Relaxed structures: amorphous Zr50Hf27La23 oxide

A learned potential made each cell by melting and quenching, and DFT then relaxed it at 0 K.

A cell of the glass, with its volume free (Hf9La8O64Zr17), relaxed in r2SCAN+rVV10:
98
Lattice="10.9396 0 0 0 10.9396 0 0 0 10.9396" pbc="T T T"
O 5.421 0.81 0.062
Zr 10.56 0.841 0.212
Zr 5.053 2.739 0.241
O 8.347 8.309 0.328
Zr 10.35 8.462 0.328
Zr 4.506 9.919 0.41
O 8.549 0.69 0.545
O 0.871 2.329 0.621
O 4.857 4.879 1.005
O 0.617 10.121 0.986
O 5.069 7.925 1.181
O 9.081 4.037 1.315
O 6.65 9.982 1.265
O 3.445 2.794 1.431
O 6.705 2.804 1.462
O 2.037 5.018 1.481
O 7.319 6.06 1.682
O 10.688 7.325 1.929
Zr 6.984 7.997 1.952
O 3.297 9.929 2.137
Zr 7.308 0.947 2.203
La 2.192 7.499 2.157
La 0.053 3.728 2.521
O 10.592 1.167 2.557
Hf 7.525 4.328 2.629
Hf 3.723 4.426 2.725
Zr 1.281 10.867 2.87
O 5.505 0.814 3.026
O 8.55 8.331 3.223
O 3.637 6.325 3.359
O 0.87 9.081 3.639
O 8.119 2.536 3.743
O 5.635 4.262 3.677
O 0.654 5.657 3.743
O 8.311 10.875 3.718
O 5.949 8.686 3.756
O 8.883 5.358 3.9
Hf 10.081 7.085 3.946
Hf 4.447 10.239 3.946
O 2.9 0.738 4.105
O 2.59 3.637 4.294
Zr 9.557 1.317 4.699
O 0.077 2.917 4.732
O 0.493 0.327 4.837
Zr 7.676 9.205 4.942
La 5.444 2.25 5
O 3.261 8.96 5.001
La 4.636 7.048 5.342
Hf 1.853 1.937 5.486
O 0.561 7.349 5.538
O 5.618 10.856 5.484
Hf 1.244 5.08 5.574
O 8.799 7.587 5.596
Zr 1.345 9.404 5.779
La 8.179 5.002 6.186
O 2.941 5.757 6.31
O 8.069 10.766 6.32
O 3.679 2.291 6.507
O 6.298 8.537 6.474
O 6.822 3.144 6.608
O 9.705 1.794 6.746
O 10.513 5.094 6.796
O 6.05 5.844 6.82
O 10.486 9.668 6.775
O 1.911 0.398 6.937
O 1.476 3.406 6.96
Hf 6.265 10.378 7.479
O 1.697 8.447 7.633
O 4.211 9.994 7.561
La 10.341 7.472 7.666
La 4.085 4.42 7.825
Zr 9.564 0.032 7.905
O 5.474 1.261 8.01
Zr 10.701 3.277 8.099
Zr 3.452 0.913 8.196
O 8.37 6.312 8.166
Zr 6.665 7.351 8.224
Hf 7.103 2.517 8.43
O 7.971 9.095 8.41
O 4.533 7.136 8.527
O 8.729 3.684 8.652
Zr 3.243 8.676 8.769
O 7.739 0.621 8.853
O 10.667 1.438 9.143
O 3.327 2.554 9.547
O 5.942 3.643 9.52
O 5.809 9.393 9.591
O 0.396 4.238 9.7
O 3.218 5.22 9.776
O 9.848 10.05 9.882
O 3.171 10.522 9.864
O 10.586 7.055 9.995
O 6.541 6.474 10.065
Hf 7.665 10.054 10.332
La 8.698 5.447 10.44
Zr 2.077 3.803 10.748
Zr 4.647 6.443 10.695
O 3.083 8.016 10.733

A cell of the glass, with its volume free (Hf9La8O64Zr17), relaxed in r2SCAN+rVV10:
98
Lattice="10.9125 0 0 0 10.9125 0 0 0 10.9125" pbc="T T T"
O 5.801 9.713 0.113
O 4.318 4.24 0.158
O 10.518 2.013 0.307
O 8.434 9.554 0.389
O 7.725 1.159 0.486
O 2.859 9.929 0.55
Hf 9.561 0.354 0.787
O 2.806 1.608 0.93
O 1.752 7.652 1.007
O 9.38 5.364 1.051
La 9.43 7.679 1.356
O 0.289 10.093 1.379
Hf 4.508 2.687 1.579
Hf 3.604 8.134 1.59
O 5.039 0.674 1.674
Zr 10.843 3.479 1.69
O 6.238 5.999 1.673
Zr 7.63 4.562 1.909
Zr 6.74 10.407 1.941
Hf 1.845 0.31 2.297
O 6.33 3.109 2.394
O 9.085 3.172 2.517
O 5.183 9.035 2.65
O 8.737 0.209 2.7
O 0.749 1.961 2.755
O 0.865 5.005 2.782
O 3.79 6.662 2.936
O 7.844 8.752 2.854
O 3.629 3.544 3.182
O 2.646 9.33 3.173
O 8.369 5.836 3.418
O 10.398 7.916 3.568
O 3.1 0.872 3.84
Zr 2.717 5.272 3.886
La 6.35 7.219 3.888
O 6.228 0.123 3.977
O 0.406 10.503 3.992
La 7.633 2.147 4.219
Zr 10.309 5.811 4.185
Zr 9.243 9.712 4.216
Hf 4.346 10.12 4.272
Zr 1.25 8.67 4.709
O 1.327 6.561 4.906
O 10.063 3.872 4.956
O 5.543 3.069 5.072
La 0.297 1.739 5.203
Zr 3.658 2.357 5.164
O 2.036 3.703 5.199
O 8.725 0.371 5.428
O 5.245 8.734 5.412
O 7.995 8.599 5.482
O 3.818 5.614 5.723
O 2.767 9.365 5.928
O 9.594 6.202 6.017
O 10.713 9.122 6.049
O 4.56 0.496 6.054
O 6.575 6.173 6.231
O 7.751 3.486 6.272
O 2.159 1.43 6.498
La 6.708 10.458 6.582
Zr 5.885 4.267 6.675
Hf 9.434 4.327 6.859
Zr 8.124 7.344 7.046
O 3.925 3.4 7.066
Hf 2.284 4.695 7.05
La 4.328 7.484 7.228
O 10.528 1.014 7.42
O 0.398 3.918 7.397
Hf 3.074 10.816 7.449
O 6.453 8.296 7.94
Zr 10.485 10.041 7.85
O 2.316 6.459 8.014
O 6.13 2.85 8.216
O 8.848 8.9 8.245
O 8.772 5.741 8.263
O 1.557 9.769 8.518
O 5.169 5.272 8.633
O 4.475 10.009 8.648
O 7.322 0.22 8.819
O 9.048 3.125 8.922
O 2.413 3.972 8.995
O 3.188 1.328 9.073
La 0.709 2.231 9.158
Zr 4.293 3.199 9.171
Hf 7.35 2.059 9.637
Zr 7.216 9.115 9.689
O 10.5 10.636 9.897
Zr 9.182 4.882 9.989
O 10.843 7.63 10.164
La 1.96 5.945 10.273
O 7.404 7.111 10.319
O 5.371 1.973 10.468
O 0.219 4.353 10.534
Zr 1.035 9.222 10.548
Zr 4.284 0.175 10.551
Zr 5.739 5.906 10.577
O 7.344 4.186 10.701
O 4.196 7.174 10.773

A cell of the glass, with its volume free (Hf10La8O66Zr17), relaxed in r2SCAN+rVV10:
101
Lattice="11.0819 0 0 0 11.0819 0 0 0 11.0819" pbc="T T T"
O 4.674 4.766 0.091
O 6.972 6.069 0.143
O 1.454 9.413 0.146
Zr 9.238 0.057 0.236
O 1.336 2.423 0.492
O 6.281 9.244 0.591
Zr 3.077 3.701 0.844
Hf 10.949 5.92 0.771
O 3.907 10.576 1.006
O 7.587 0.77 1.06
O 10.028 1.771 1.134
O 7.124 3.563 1.238
Hf 4.61 8.592 1.446
O 1.742 5.086 1.625
La 8.004 7.902 1.634
O 9.554 9.767 1.571
Zr 5.887 5.125 1.671
O 1.659 0.283 1.787
O 9.251 5.675 2.02
O 0.484 7.275 2.146
O 5.677 7.078 2.254
Zr 0.545 1.999 2.375
O 2.711 2.354 2.609
O 4.286 4.274 2.564
La 0.548 9.505 2.571
Zr 3.524 0.371 2.819
La 8.181 2.253 2.781
O 3.028 8.103 2.848
O 5.494 1.586 3.088
O 10.91 3.628 3.221
Zr 1.911 6.413 3.245
O 4.917 9.953 3.373
O 10.614 0.799 3.735
Hf 9.102 5.677 4.005
O 8.192 7.384 3.967
O 7.5 4.309 4.069
Zr 3.77 3.136 4.213
O 2.332 10.483 4.217
O 7.954 0.185 4.311
O 0.063 6.03 4.364
O 2.576 4.833 4.561
O 10.551 9.18 4.68
Zr 6.039 0.522 4.779
Zr 3.831 8.849 4.815
O 3.978 1.157 4.895
Hf 0.653 4.032 5.041
O 1.809 2.391 5.219
O 2.428 7.292 5.201
Hf 9.768 10.887 5.212
O 4.972 4.261 5.316
O 4.975 7.284 5.324
O 9.85 3.702 5.619
O 5.55 9.992 5.923
Zr 2.3 0.544 6.079
O 6.68 2.119 6.078
Hf 6.843 4.255 6.055
O 8.364 5.784 6.106
Zr 3.797 5.82 6.26
La 7.058 7.829 6.398
La 0.473 7.864 6.393
O 0.36 0.001 6.557
O 3.013 9.682 6.57
O 0.79 5.247 6.653
O 8.926 0.532 7.054
O 5.73 5.644 7.191
O 9.39 8.959 7.215
Hf 9.745 4.745 7.295
O 3.752 1.076 7.472
O 3.211 4.212 7.553
O 8.007 3.763 7.825
Hf 4.629 10.167 7.855
Zr 7.431 1.652 8.04
O 2.768 6.828 8.053
O 5.389 8.392 8.119
O 10.493 6.407 8.232
Zr 10.327 10.615 8.294
O 11.027 3.642 8.426
O 6.273 0.058 8.604
Zr 1.521 5.247 8.636
O 0.52 8.977 8.603
O 7.717 6.935 8.665
Hf 3.671 2.638 8.817
O 5.756 2.625 9.022
O 1.799 1.597 9.099
Zr 9.344 7.853 9.123
O 3.288 10.128 9.425
La 5.412 6.548 9.479
O 8.881 1.798 9.596
O 8.965 9.862 9.709
Hf 2.146 8.286 9.817
O 2.44 4.043 9.946
O 11.063 0.334 10.149
Zr 0.011 2.468 10.051
O 1.178 6.528 10.273
La 8.061 4.23 10.392
Zr 2.164 0.275 10.77
O 3.781 1.864 10.846
La 5.757 0.463 10.947
O 10.336 4.247 10.877
O 3.831 7.739 10.89
O 9.667 7.224 10.987

A cell of the glass, with its volume free (Hf9La8O66Zr18), relaxed in r2SCAN+rVV10:
101
Lattice="11.1168 0 0 0 11.1168 0 0 0 11.1168" pbc="T T T"
O 0.392 7.663 0.349
Zr 0.579 9.715 0.267
O 2.81 5.093 0.443
La 8.502 0.302 0.6
O 8.322 5.145 0.668
O 7.396 9.361 0.803
O 1.891 0.36 0.911
O 0.63 2.89 0.857
Hf 4.512 6.186 0.94
Zr 9.98 3.992 1.073
O 5.83 4.403 1.271
O 0.482 5.344 1.449
Hf 4.247 0.863 1.466
O 8.651 2.482 1.563
O 4.651 9.87 1.616
O 10.476 10.869 1.675
O 6.215 6.887 1.886
O 3.321 7.485 1.958
Hf 1.945 4.081 2.143
O 9.012 7.377 2.145
O 3.432 2.595 2.421
O 5.813 1.768 2.481
O 1.251 9.359 2.45
Zr 7.846 5.758 2.633
Zr 0.87 0.357 2.728
O 3.703 5.103 2.767
La 0.145 7.201 2.915
Zr 5.168 3.697 3.043
O 9.667 4.695 2.971
O 8.062 11.023 3.046
La 6.896 8.926 3.124
Zr 3.276 9.055 3.101
O 3.123 0.145 3.165
O 1.115 2.412 3.373
Hf 7.756 1.816 3.462
O 7.124 3.924 3.834
O 1.421 5.029 3.922
Zr 2.778 1.732 4.439
O 9.522 1.83 4.418
O 4.834 9.014 4.387
O 7.79 6.61 4.474
O 2.285 7.669 4.606
Zr 3.184 5.877 4.727
O 1.115 0.11 4.821
O 5.173 5.487 4.827
O 4.233 3.072 4.88
O 6.742 1.218 5.11
La 10.737 3.648 5.075
O 10.352 8.003 5.171
O 7.571 9.213 5.368
La 9.443 10.778 5.385
Zr 6.951 5.083 5.712
O 3.816 0.573 5.932
O 1.686 2.311 6.153
Hf 5.34 2.051 6.266
O 8.969 5.033 6.28
Zr 8.674 7.637 6.296
O 2.55 5.352 6.54
La 5.398 9.65 6.52
La 0.955 7.741 6.796
Zr 1.87 0.135 6.896
O 6.795 3.379 6.885
O 6.871 6.713 6.97
O 2.698 9.424 7.191
O 0.163 10.27 7.203
O 9.284 1.126 7.256
O 0.132 4.156 7.387
O 8.877 9.321 7.474
Zr 2.246 3.642 7.648
O 6.012 0.782 7.715
O 4.582 7.767 7.749
O 4.166 2.842 7.828
O 10.019 6.946 7.873
Hf 7.739 1.934 8.27
Zr 9.651 4.957 8.278
O 2.379 1.187 8.592
Zr 9.806 10.662 8.654
Hf 6 6.857 8.829
O 1.918 6.999 9.015
Hf 3.218 8.612 9.077
O 4.544 10.234 9.232
Zr 4.622 1.267 9.316
O 8.666 3.368 9.341
O 7.737 5.758 9.281
O 8.103 0.367 9.449
O 1.67 3.758 9.549
O 6.875 8.404 9.587
O 6.219 2.57 9.683
O 1.786 9.706 9.874
O 10.995 0.699 10.028
O 5.304 5.467 10.134
O 10.457 5.23 10.228
Zr 1.489 1.803 10.438
O 9.873 9.528 10.4
Zr 6.901 4.258 10.512
Zr 1.215 5.88 10.565
O 4.437 7.833 10.592
La 8.869 7.496 10.816
O 3.564 1.897 10.925
Hf 5.681 9.527 10.917
O 5.678 0.437 11.101

A cell of the glass, with its volume free (Hf9La8O64Zr17), relaxed in r2SCAN+rVV10:
98
Lattice="10.8462 0 0 0 10.8462 0 0 0 10.8462" pbc="T T T"
O 8.256 0.84 0.016
O 5.039 3.261 0.322
O 7.524 3.656 0.532
Zr 8.669 5.506 0.663
O 10.616 6.155 0.71
Hf 5.49 7.152 0.669
La 3.428 1.724 0.782
Zr 2.156 8.024 0.775
Zr 6.855 10.288 0.924
O 9.99 3.648 1.001
O 8.695 9.273 1.238
O 5.072 0.194 1.29
Zr 1.095 4.504 1.441
Zr 8.73 2.114 1.606
O 1.34 2.431 1.61
O 10.297 0.49 1.696
O 6.604 5.769 1.724
O 2.314 9.761 1.693
O 6.245 8.647 2.001
Zr 5.696 3.949 2.106
O 1.802 6.41 2.113
O 3.247 4.196 2.201
O 4.123 7.176 2.267
O 7.697 0.549 2.73
O 10.808 8.559 2.686
O 9.008 5.867 2.811
La 4.128 9.601 3.048
Hf 9.387 9.897 3.037
Hf 0.906 1.2 3.071
O 7.508 3.208 3.101
O 2.882 0.873 3.32
O 5.06 2.338 3.265
O 9.824 2.277 3.512
O 0.357 4.689 3.467
Hf 3.278 5.697 3.48
Zr 0.148 6.791 3.511
La 7.159 7.041 3.731
O 5.22 5.203 3.829
Zr 9.188 4.211 4.047
Hf 6.629 1.523 4.356
O 10.688 10.8 4.371
O 8.372 9.041 4.508
Zr 3.471 2.208 4.743
O 1.951 6.803 4.713
O 5.748 10.617 4.661
O 1.243 2.301 4.795
O 9.912 6.994 5.135
O 3.032 4.204 5.159
O 7.795 5.003 5.443
O 3.673 8.934 5.445
O 5.9 7.368 5.546
Hf 10.071 1.509 5.632
O 8.062 1.549 5.736
O 9.976 3.713 5.835
O 5.3 2.452 5.875
Zr 5.594 9.254 6.219
La 5.388 5.116 6.268
Zr 9.438 8.674 6.288
O 3.053 1.154 6.425
Zr 1.292 3.839 6.413
Zr 2.458 7.762 6.526
O 9.882 10.697 6.849
O 0.588 8.435 7.019
O 7.557 9.261 7.068
O 0.351 2.101 7.234
Hf 8.82 4.936 7.3
O 3.16 6.065 7.333
O 8.923 7.064 7.547
O 5.342 10.812 7.597
O 0.157 5.026 7.692
Zr 4.355 1.909 7.83
La 1.303 10.792 7.897
O 2.454 3.375 7.978
O 6.946 5.496 8.115
O 5.397 8.138 8.093
O 2.917 9.081 8.093
La 7.831 0.57 8.248
O 8.381 3.171 8.29
O 4.81 3.926 8.29
Zr 7.33 7.811 8.697
O 6.122 1.944 9.015
Zr 3.202 5.11 9.213
La 10.796 7.032 9.214
Hf 4.464 9.688 9.186
O 3.43 0.695 9.342
O 9.096 9.105 9.264
La 10.701 3.114 9.406
Zr 6.502 3.841 9.502
O 10.766 0.788 9.62
O 9.175 5.225 9.564
O 2.17 6.702 9.946
O 6.477 9.613 9.884
O 4.892 5.704 10.235
O 1.858 4.07 10.435
O 0.725 8.945 10.476
O 7.408 7.047 10.583
Hf 10.009 10.147 10.739
O 4.054 8.502 10.803

A cell of the glass, with its volume free (Hf10La8O66Zr17), relaxed in r2SCAN+rVV10:
101
Lattice="11.1369 0 0 0 11.1369 0 0 0 11.1369" pbc="T T T"
O 1.817 4.481 0.201
O 10.854 2.35 0.447
O 2.362 1.288 0.546
Zr 5.694 4.959 0.637
O 7.753 8.069 0.587
O 5.032 9.437 0.589
Hf 9.47 3.854 0.713
O 1.768 7.28 0.835
Hf 0.666 9.064 1.039
Zr 3.899 0.105 1.286
O 7.718 4.818 1.254
Zr 3.824 7.818 1.252
O 2.623 9.658 1.315
Zr 6.958 9.783 1.339
O 10.447 5.485 1.438
O 0.149 10.986 1.606
O 5.378 3.296 1.724
Hf 1.293 5.455 1.849
O 5.688 6.674 1.76
Zr 0.974 1.816 1.859
O 8.362 0.002 2.004
O 10.381 8.519 2.267
O 3.291 5.833 2.539
La 8.845 6.815 2.477
O 5.628 0.062 2.561
O 9.401 2.917 2.571
La 7.247 2.216 2.712
O 1.375 3.648 2.851
O 3.022 1.16 2.959
O 6.784 8.843 3.225
O 4.076 8.262 3.289
La 3.842 3.585 3.476
O 0.951 6.568 3.611
O 0.418 1.302 3.836
Zr 5.823 6.901 3.822
La 10.093 10.435 3.753
O 6 4.897 4.068
Zr 2.841 6.942 4.393
O 9.668 5.427 4.519
Zr 5.816 10.257 4.481
Zr 2.099 0.626 4.726
La 10.42 3.189 4.755
O 7.517 7.025 4.913
O 1.289 9.981 4.86
O 8.053 2.643 5.029
O 9.831 8.342 4.989
O 3.112 5.059 5.148
O 5.945 1.082 5.222
O 7.883 10.505 5.172
Zr 11.006 6.727 5.353
O 4.606 7.137 5.436
O 3.181 2.357 5.532
O 3.875 10.631 5.478
O 9.891 0.858 5.886
La 7.604 4.89 5.924
O 1.735 7.651 5.926
O 6.145 9.06 6.186
Zr 7.864 1.106 6.34
O 0.691 4.721 6.259
Zr 8.224 8.581 6.269
O 1.535 0.673 6.786
Hf 4.553 1.045 6.796
Zr 2.61 4.044 6.765
Hf 2.444 9.486 6.78
O 5.816 5.554 7.193
O 9.463 3.842 7.285
O 10.284 6.736 7.265
Hf 5.334 7.541 7.3
Zr 10.833 0.08 7.57
O 7.539 7.323 7.687
O 9.479 9.486 7.71
O 6.268 0.424 7.76
O 6.856 3.116 7.812
O 3.597 8.297 7.784
O 4.08 2.731 7.855
O 0.893 9.5 7.966
O 3.548 5.326 8.086
Zr 10.937 4.962 8.243
O 3.712 10.987 8.164
O 8.934 1.166 8.264
O 1.501 3.84 8.604
Hf 5.31 4.25 8.588
Hf 10.77 8.099 8.822
Hf 8.499 2.967 8.928
O 0.978 6.538 9.17
O 5.908 8.512 9.162
O 0.222 0.831 9.296
Zr 5.605 10.518 9.445
La 2.398 1.68 9.486
O 9.362 7.042 9.745
O 9.837 4.262 9.82
Zr 7.458 7.239 9.837
O 6.678 5.308 9.883
Hf 2.648 5.554 9.937
O 4.335 4.07 10.335
O 10.868 9.288 10.484
O 4.578 0.671 10.606
O 7.281 10.636 10.565
O 4.158 6.564 10.817
La 9.591 0.364 10.926
O 8.198 2.454 10.872
